Relaxed surfaces of LuAl3Te6 (P-31c)

Miller indices refer to the conventional cell with roughly a = 11.9 Å, c = 6.6 Å. A slab's termination, or an adsorbate's site, needn't be the most stable one. Unless it was free, the lattice is the bulk crystal's, which may come from another functional.

A (3-1-21) slab (24 Al, 8 Lu and 48 Te atoms), relaxed in r2SCAN+rVV10:
80
Lattice="13.5703 0 0 1.3528 17.7438 0 0 0 27.5458" pbc="T T F"
Te 3.495 0.61 7.448
Te 6.283 3.773 7.508
Al 3.846 3.015 7.829
Te 3.284 14.477 8.124
Te 1.818 10.326 8.355
Te 9.109 0.522 8.46
Lu 6.227 0.84 8.598
Te 5.537 7.849 8.729
Te 9.625 5.133 8.844
Te 13.187 7.335 8.778
Al 3.581 12.053 8.784
Al 10.368 2.631 8.879
Te 12.904 2.677 8.937
Te 7.768 15.598 8.919
Lu 2.576 7.709 9.274
Al 5.347 5.307 9.427
Te 6.089 11.782 9.425
Te 2.759 4.643 9.496
Al 5.473 14.415 9.455
Al 12.193 5.044 9.631
Te 9.171 8.436 10.93
Al 6.601 7.816 11.148
Te 5.392 1.338 11.379
Al 13.347 7.638 11.4
Al 7.304 16.448 11.377
Lu 9.325 5.527 11.815
Te 6.285 5.278 11.866
Te 5.098 15.203 11.985
Te 12.61 10.046 12.132
Te 2.66 12.289 12.07
Te 2.361 7.616 12.186
Te 8.73 12.505 12.209
Te 9.822 2.543 12.325
Te 12.313 5.416 12.277
Lu 5.72 12.271 12.364
Al 7.603 1.244 12.788
Al 1.586 10.039 12.83
Te 9.501 16.398 12.809
Al 8.413 9.964 12.929
Te 5.843 9.325 13.152
Te 12.335 13.15 14.393
Al 9.765 12.51 14.617
Te 8.678 6.076 14.737
Al 3.023 12.435 14.716
Al 9.223 3.486 14.758
Te 7.003 2.188 15.221
Lu 12.458 10.204 15.182
Te 9.448 9.969 15.337
Te 5.866 17.059 15.269
Te 5.568 12.429 15.414
Te 2.247 14.859 15.36
Te 1.948 10.186 15.476
Te 13.081 7.272 15.561
Lu 8.853 16.948 15.73
Te 11.894 17.197 15.68
Al 4.831 14.836 16.145
Te 11.433 3.393 16.166
Al 10.874 6.027 16.169
Al 11.577 14.659 16.398
Te 9.007 14.039 16.616
Al 5.985 17.43 17.914
Te 0.496 0.088 18.05
Al 12.705 8.06 18.09
Te 12.09 10.692 18.121
Al 12.831 17.168 18.119
Lu 2.032 14.766 18.272
Te 3.922 2.054 18.609
Te 10.411 6.877 18.626
Al 6.457 2.1 18.667
Te 8.554 17.342 18.702
Al 1.027 10.422 18.762
Te 12.642 14.626 18.817
Te 4.991 15.14 18.767
Lu 10.598 3.89 18.947
Te 7.716 4.209 19.086
Te 2.79 12.148 19.191
Te 1.324 7.998 19.422
Al 12.98 1.716 19.716
Te 10.543 0.958 20.038
Te 13.331 4.121 20.098

A (3-1-21) slab (24 Al, 8 Lu and 48 Te atoms), relaxed in r2SCAN+rVV10:
80
Lattice="13.5703 0 0 1.3528 17.7438 0 0 0 28.6916" pbc="T T F"
Te 6.523 0.229 7.643
Te 4.773 10.908 7.556
Te 2.16 2.895 7.723
Te 10.06 3.104 7.735
Te 2.644 6.861 8.266
Te 14.44 17.31 8.279
Lu 12.847 2.396 8.378
Al 8.65 1.066 8.533
Al 3.123 9.307 8.526
Al 1.805 0.486 8.699
Te 5.941 3.645 9.821
Al 4.168 11.918 9.885
Te 3.685 14.469 9.943
Al 3.405 3.026 10.106
Al 10.198 3.024 10.485
Lu 6.102 0.657 10.588
Te 2.052 10.444 10.619
Te 3.093 0.454 10.881
Te 9.177 0.684 11.028
Te 12.97 7.601 11.038
Lu 2.45 7.463 11.138
Te 5.509 7.723 11.063
Te 12.745 2.919 11.216
Te 9.391 5.359 11.183
Te 7.978 15.524 11.252
Te 6.249 11.708 11.553
Al 5.642 14.299 11.582
Al 5.21 5.214 11.817
Al 11.951 5.393 11.911
Te 2.634 4.537 12.068
Te 9.135 8.41 13.281
Te 5.5 1.326 13.514
Al 6.557 7.77 13.455
Al 7.313 16.448 13.621
Al 13.328 7.723 13.663
Te 5.085 15.166 14.078
Te 6.222 5.24 14.233
Te 2.34 7.652 14.224
Te 2.643 12.276 14.177
Lu 9.242 5.539 14.266
Lu 5.681 12.205 14.425
Te 12.28 5.468 14.515
Te 12.583 10.092 14.467
Te 8.701 12.504 14.459
Te 9.838 2.578 14.613
Al 1.596 10.021 15.029
Al 7.61 1.296 15.071
Al 8.366 9.974 15.236
Te 9.423 16.418 15.178
Te 5.789 9.334 15.411
Te 12.289 13.206 16.623
Al 2.972 12.35 16.781
Al 9.713 12.53 16.874
Al 9.281 3.445 17.11
Te 8.674 6.036 17.138
Te 6.945 2.22 17.44
Te 5.532 12.385 17.508
Te 2.178 14.825 17.475
Te 9.414 10.021 17.628
Lu 12.473 10.28 17.554
Te 1.953 10.143 17.654
Te 5.746 17.06 17.663
Te 11.831 17.29 17.811
Te 12.871 7.3 18.073
Lu 8.821 17.087 18.103
Al 4.725 14.72 18.206
Al 11.518 14.718 18.585
Te 11.238 3.274 18.748
Al 10.755 5.826 18.806
Te 8.982 14.099 18.871
Al 13.118 17.258 19.993
Al 11.8 8.437 20.166
Al 6.273 16.677 20.159
Lu 2.076 15.348 20.313
Te 0.483 0.434 20.413
Te 12.279 10.883 20.426
Te 4.863 14.64 20.957
Te 12.763 14.849 20.969
Te 8.4 17.515 21.049
Te 10.151 6.836 21.136

A (10-10) slab (6 Al, 2 Lu and 12 Te atoms), relaxed in r2SCAN+rVV10 with the first 7 atoms held:
20
Lattice="6.6463 0 0 0 11.8313 0 0 0 23.7058" pbc="T T F"
Te 3.403 4.37 10.292
Te 6.566 7.462 10.292
Te 6.566 3.342 12.072
Te 3.403 8.489 12.072
Lu 4.985 5.916 12.371
Te 3.243 1.028 13.408
Te 0.08 10.803 13.408
Te 0.06 4.359 7.643
Te 3.263 7.472 7.643
Al 4.985 5.916 8.72
Al 1.662 5.916 8.899
Al 1.676 3.144 13.975
Al 1.647 8.688 13.975
Al 5.051 2.837 14.159
Al 4.919 8.994 14.159
Te 3.452 4.833 14.865
Te 6.518 6.998 14.865
Lu 1.662 0 15.507
Te 0.167 2.448 16.156
Te 3.156 9.384 16.156

A (21-31) slab (24 Al, 8 Lu and 48 Te atoms), relaxed in r2SCAN+rVV10 with the first 44 atoms held:
80
Lattice="13.5703 0 0 -1.3528 17.7438 0 0 0 30.7308" pbc="T T F"
Te 2.283 5.089 11.905
Te 5.928 2.878 11.977
Te 2.485 0.674 12.061
Te 7.379 13.109 12.124
Te 4.777 16.206 12.133
Te 9.66 5.51 12.203
Te 9.007 9.201 12.632
Al 10.288 3.051 12.832
Al 3.503 2.967 12.951
Al 9.501 11.746 12.975
Te 12.713 2.103 13.072
Lu 7.599 0.789 13.413
Lu 11.129 7.493 13.971
Te 6.015 6.179 14.312
Al 1.655 5.315 14.434
Al 7.874 14.28 14.41
Al 8.44 5.231 14.553
Te 8.368 16.825 14.752
Te 9.068 2.772 15.182
Te 2.673 7.609 15.323
Te 12.598 9.82 15.251
Te 9.996 12.917 15.261
Te 12.8 5.404 15.408
Te 5.477 0.096 15.47
Te 2.874 3.193 15.48
Te 6.404 10.241 15.549
Te 5.751 13.932 15.979
Al 7.033 7.782 16.178
Al 0.248 7.698 16.297
Al 6.246 16.477 16.321
Te 9.458 6.834 16.419
Lu 4.344 5.52 16.76
Lu 7.874 12.223 17.317
Te 2.759 10.91 17.658
Al 5.971 1.267 17.756
Al 11.97 10.046 17.78
Al 5.185 9.962 17.899
Te 6.466 3.812 18.098
Te 5.813 7.503 18.528
Te 9.343 14.551 18.597
Te 6.741 17.648 18.607
Te -0.582 12.339 18.669
Te -0.381 7.924 18.826
Te 9.544 10.135 18.754
Te 11.483 14.181 7.889
Te 5.434 0.268 8.532
Te 7.826 15.705 8.581
Te 10.607 8.373 8.693
Te 13.03 0.847 8.828
Te 12.514 4.427 9.098
Al 11.813 16.101 9.381
Al 5.77 16.552 9.734
Al 12.081 6.744 9.936
Lu 9.545 13.98 10.154
Lu 0.709 2.848 10.766
Te 9.28 1.456 10.941
Al 4.91 0.588 11.021
Al 11.055 9.493 10.961
Al 11.705 0.543 11.144
Te 11.555 12.037 11.37
Te -0.379 8.101 11.855
Te 11.059 15.872 11.891
Te 3.061 14.885 18.84
Te 2.282 4.912 18.876
Te 3.918 0.976 19.36
Al 3.768 12.47 19.587
Al 10.562 12.425 19.71
Al 4.418 3.519 19.77
Te 6.192 11.557 19.789
Lu 1.193 10.165 19.965
Lu 4.574 16.777 20.577
Al 3.392 6.269 20.795
Al 8.349 14.205 20.997
Al 2.307 14.656 21.35
Te 2.958 8.586 21.633
Te 2.443 12.166 21.902
Te 4.865 4.639 22.038
Te 6.294 15.052 22.15
Te 10.039 12.745 22.198
Te 2.637 16.575 22.842

A (20-21) slab (18 Al, 6 Lu and 36 Te atoms), relaxed in r2SCAN+rVV10:
60
Lattice="11.8313 0 0 5.9156 16.7833 0 0 0 28.3776" pbc="T T F"
Te 13.574 14.635 7.733
Te 9.459 1.809 8.659
Te 10.423 5.326 8.881
Te 10.263 9.708 9.015
Te 9.558 13.612 8.99
Al 14.827 16.138 9.202
Al 9.113 16.008 9.322
Te 5.139 0.894 9.509
Al 11.231 7.513 9.785
Lu 11.828 3.109 10.055
Lu 12.001 14.696 10.249
Te 1.149 0.295 10.439
Te 2.688 4.349 10.431
Al 11.726 10.3 11.042
Al 3.255 1.837 11.082
Al 8.822 1.752 11.261
Te 13.282 8.09 11.262
Te 13.434 12.272 11.293
Te 7.004 3.592 11.656
Te 14.5 15.983 11.759
Te 9.251 7.046 12.642
Te 10.847 2.656 12.772
Te 10.398 14.894 12.917
Al 2.849 4.503 13.072
Al 9.008 4.499 13.117
Te 10.266 10.641 13.259
Al 11.86 12.725 13.364
Te 4.881 6.118 13.631
Te 3.362 1.97 13.693
Lu 11.822 8.149 13.883
Lu 5.925 3.37 14.494
Te 12.866 5.401 14.747
Te 14.385 9.549 14.685
Al 11.803 15.578 15.014
Te 7.481 0.879 15.118
Al 3.066 7.016 15.306
Al 8.739 7.02 15.261
Te 13.264 13.409 15.461
Te 6.899 8.863 15.606
Te 8.496 4.474 15.736
Te 9.162 12.32 16.619
Te 10.743 7.927 16.721
Te 4.465 3.429 17.115
Al 8.925 9.767 17.117
Te 10.229 16.031 17.084
Al 6.021 1.219 17.336
Al 14.492 9.683 17.295
Te 3.228 7.17 17.946
Te 4.766 11.224 17.939
Lu 11.661 13.606 18.129
Lu 5.919 8.41 18.322
Al 6.516 4.007 18.593
Te 12.607 10.625 18.869
Al 14.55 12.294 19.055
Al 8.835 12.165 19.175
Te 7.484 1.811 19.363
Te 14.104 14.691 19.388
Te 7.324 6.193 19.497
Te 8.288 9.71 19.719
Te 10.089 13.668 20.645

A (11-21) slab (18 Al, 6 Lu and 36 Te atoms), relaxed in r2SCAN+rVV10:
60
Lattice="13.5703 0 0 -1.9024 13.4363 0 0 0 30.6995" pbc="T T F"
Te 9.247 12.952 7.792
Te 5.981 11.276 8.845
Te 2.376 8.757 9.396
Al 8.712 11.059 9.358
Te 9.275 8.582 9.7
Te -0.783 6.256 9.799
Lu 9.31 0.205 9.965
Al 11.053 4.567 10.269
Al 4.186 10.253 10.41
Te 11.43 2.14 10.928
Te 8.762 5.29 11.23
Te 7.121 1.48 11.615
Al 1.582 9.284 11.776
Lu 11.044 7.353 11.902
Al 8.185 9.482 11.947
Te 5.765 8.471 12.019
Te 8.767 12.002 11.969
Al 9.254 2.931 12.245
Te 2.862 11.634 12.201
Te -0.842 9.647 12.783
Te 2.476 7.429 13.503
Te 12.349 5.378 13.842
Al 7.584 0.829 14.137
Te 9.243 8.494 14.149
Te 6.079 5.017 14.224
Lu 4.088 9.868 14.243
Al 6.843 7.514 14.338
Al 0.026 7.674 14.363
Te 9.703 2.333 14.734
Te 6.195 11.887 15.111
Te 5.473 1.549 15.589
Te 1.965 11.103 15.966
Al 11.642 5.763 16.337
Al 4.825 5.922 16.362
Lu 7.58 3.568 16.456
Te 5.589 8.42 16.475
Te 2.424 4.942 16.551
Al 4.084 12.607 16.562
Te -0.681 8.058 16.857
Te 9.191 6.007 17.196
Te 12.51 3.789 17.916
Te 8.806 1.802 18.498
Al 2.414 10.505 18.454
Te 2.901 1.434 18.73
Te 5.903 4.965 18.68
Al 3.483 3.954 18.752
Lu 0.624 6.083 18.797
Al 10.086 4.152 18.923
Te 4.547 11.957 19.084
Te 2.906 8.146 19.47
Te 0.238 11.296 19.772
Al 7.482 3.183 20.289
Al 0.615 8.869 20.43
Lu 2.358 13.232 20.734
Te 12.451 7.18 20.901
Te 2.392 4.854 20.999
Al 2.956 2.378 21.341
Te 9.292 4.679 21.304
Te 5.687 2.16 21.855
Te 2.421 0.484 22.907

A (2-1-11) slab (18 Al, 6 Lu and 36 Te atoms), relaxed in r2SCAN+rVV10:
60
Lattice="13.5703 0 0 -1.9024 13.4363 0 0 0 27.8164" pbc="T T F"
Te 13.151 1.804 7.392
Te 6.271 1.804 7.512
Te 9.832 4.483 8.054
Te 12.217 7.343 8.13
Te 2.335 4.859 8.231
Al 1.767 2.348 8.399
Al 8.49 2.337 8.446
Lu 12.856 4.537 8.502
Al 0.387 8.812 9.142
Te 0.132 11.328 9.226
Te 2.838 8.326 9.852
Te 4.592 12.073 10.395
Te 2.929 1.468 10.518
Lu 5.977 1.608 10.456
Al 3.385 4.115 10.528
Te 5.951 4.689 10.493
Al 2.271 10.856 10.578
Al 10.124 3.904 10.654
Te 9.065 1.507 10.83
Te 12.694 3.7 11.327
Te 9.365 6.002 12.014
Te -0.598 8.19 12.54
Al 11.92 5.81 12.693
Te 5.466 8.333 12.697
Al 5.172 5.691 12.785
Lu 2.456 8.063 12.825
Te 2.594 5.018 12.85
Al 4.067 12.362 12.957
Te 1.85 10.997 13.218
Te 5.411 1.469 13.477
Te 6.257 11.967 14.339
Te 9.818 2.439 14.598
Al 7.601 1.074 14.86
Lu 9.212 5.373 14.991
Al 6.496 7.746 15.032
Te 9.074 8.418 14.966
Te 6.202 5.103 15.119
Al -0.252 7.627 15.123
Te 12.266 5.246 15.276
Te 2.303 7.435 15.802
Te -1.026 9.736 16.489
Te 2.603 11.929 16.987
Al 9.397 2.58 17.239
Al 1.544 9.532 17.162
Te 5.717 8.747 17.323
Al 8.283 9.322 17.288
Te 8.739 11.969 17.299
Te 7.076 1.363 17.422
Lu 5.691 11.828 17.361
Te 8.83 5.111 17.964
Te 11.536 2.109 18.59
Al 11.281 4.624 18.674
Lu -1.188 8.899 19.315
Al 3.178 11.099 19.37
Al 9.9 11.088 19.418
Te 9.333 8.577 19.586
Te -0.549 6.093 19.686
Te 1.836 8.953 19.763
Te 5.396 11.632 20.305
Te -1.483 11.633 20.424

A (30-31) slab (24 Al, 8 Lu and 48 Te atoms), relaxed in r2SCAN+rVV10 with the first 34 atoms held:
80
Lattice="11.8313 0 0 5.9156 22.4176 0 0 0 29.176" pbc="T T F"
Lu 11.831 7.556 11.977
Te 4.888 5.533 12.104
Te 2.574 9.099 12.434
Te 13.377 13.011 12.443
Te 3.342 1.496 13.039
Te 10.285 20.001 13.031
Te 12.859 5.062 13.37
Lu 5.916 3.039 13.496
Al 3.084 6.742 13.561
Al 8.747 6.742 13.561
Al 11.831 17.917 13.626
Te 6.944 8.631 13.696
Te 10.285 15.824 13.888
Te 9.257 12.197 14.026
Te 8.489 4.309 14.485
Te 7.462 0.682 14.623
Te 10.803 7.875 14.816
Al 11.831 21.006 14.885
Al 2.831 9.764 14.95
Al 9 9.764 14.95
Lu 11.831 13.467 15.015
Te 4.888 11.444 15.141
Te 14.405 15.011 15.472
Te 13.377 18.922 15.48
Te 4.37 3.495 16.069
Te 3.342 7.407 16.077
Te 12.859 10.973 16.408
Lu 5.916 8.95 16.534
Al 8.747 12.653 16.599
Al 14.915 12.653 16.599
Al 5.916 1.411 16.664
Te 6.944 14.542 16.733
Te 10.285 21.736 16.926
Te 9.257 18.109 17.064
Te 13.41 19.064 7.744
Te 9.453 0.695 8.109
Al 14.703 20.72 8.976
Te 10.904 22.07 9.028
Te 9.577 17.9 9.264
Al 9.068 20.293 9.26
Te 2.433 3.081 9.37
Lu 11.88 1.414 9.558
Te 10.332 14.02 9.904
Te 10.648 9.714 10.445
Lu 11.933 19.311 10.376
Te 7.079 21.371 10.514
Al 3.22 0.79 10.568
Te 6.956 2.756 10.639
Al 8.726 0.889 10.762
Te 9.327 6.256 10.943
Al 11.416 12.03 11.034
Te 14.451 20.838 11.533
Te 13.391 17.093 11.634
Al 11.73 15.044 11.799
Al 2.846 3.854 11.947
Al 8.965 3.912 11.964
Te 10.763 1.938 12.121
Te 7.368 6.547 17.522
Te 8.53 10.219 17.513
Te 10.796 13.798 17.84
Al 14.613 15.625 18.026
Al 8.996 15.686 18.006
Al 5.892 4.392 18.121
Lu 11.83 19.567 18.244
Te 4.9 17.229 18.42
Te 7.384 2.324 18.534
Te 4.461 9.492 19.076
Te 15.113 13.281 19.156
Te 14.275 20.92 19.15
Al 14.707 18.505 19.331
Te 12.758 16.821 19.449
Lu 5.976 14.54 19.473
Al 9.016 18.376 19.628
Al 5.904 7.223 19.692
Te 4.365 5.222 20.008
Al 6.532 10.227 20.44
Te 8.388 16.066 20.578
Te 10.365 20.064 20.775
Te 7.359 12.543 20.972
Te 7.505 8.186 21.496

A (21-30) slab (18 Al, 6 Lu and 36 Te atoms), relaxed in r2SCAN+rVV10:
60
Lattice="6.6463 0 0 0 31.3026 0 0 0 26.8624" pbc="T T F"
Te 6.638 24.751 7.538
Te 6.603 6.307 7.709
Te 6.447 11.285 8.029
Te 3.176 8.51 8.224
Te 3.208 27.57 8.631
Al 4.912 25.724 9.167
Al 1.606 25.672 9.317
Al 5.329 5.145 9.465
Al 1.591 10.116 9.608
Te 3.197 3.938 9.697
Al 4.939 9.766 9.673
Lu 5.07 13.21 9.816
Te 3.625 15.706 9.756
Lu 1.771 6.495 9.993
Te 3.296 23.755 10.116
Te 3.342 11.346 11.164
Te 6.548 26.597 11.182
Te 0.08 8.791 11.306
Te 0.244 17.648 11.641
Te 6.559 22.119 11.573
Te 0.09 4.43 11.758
Al 1.85 15.58 11.768
Te 0.106 13.57 12.063
Al 5.147 15.789 12.059
Te 3.272 19.552 12.304
Lu 4.918 24.485 12.428
Te 3.335 7.453 12.521
Te 3.283 27.085 12.98
Al 4.899 5.516 13.307
Al 1.639 21.373 13.383
Al 5.008 21.109 13.48
Al 1.747 5.663 13.555
Te 3.364 15.397 13.882
Te 3.311 3.726 14.341
Lu 1.728 17.997 14.434
Te 3.374 22.93 14.558
Al 1.499 26.693 14.803
Te 6.54 28.912 14.8
Te 6.557 6.75 15.105
Al 4.796 26.902 15.094
Te 6.402 24.834 15.222
Te 0.087 20.363 15.29
Te 6.566 2.388 15.557
Te 0.099 15.885 15.68
Te 3.304 31.136 15.698
Te 3.35 18.727 16.747
Lu 4.876 4.684 16.869
Lu 1.576 29.272 17.046
Te 3.021 26.776 17.107
Al 1.707 1.413 17.189
Te 3.449 7.241 17.166
Al 5.055 1.063 17.255
Al 1.317 6.035 17.398
Al 5.04 16.81 17.546
Al 1.734 16.758 17.696
Te 3.438 14.912 18.232
Te 3.47 2.67 18.639
Te 0.199 31.197 18.833
Te 0.043 4.873 19.154
Te 0.008 17.731 19.325
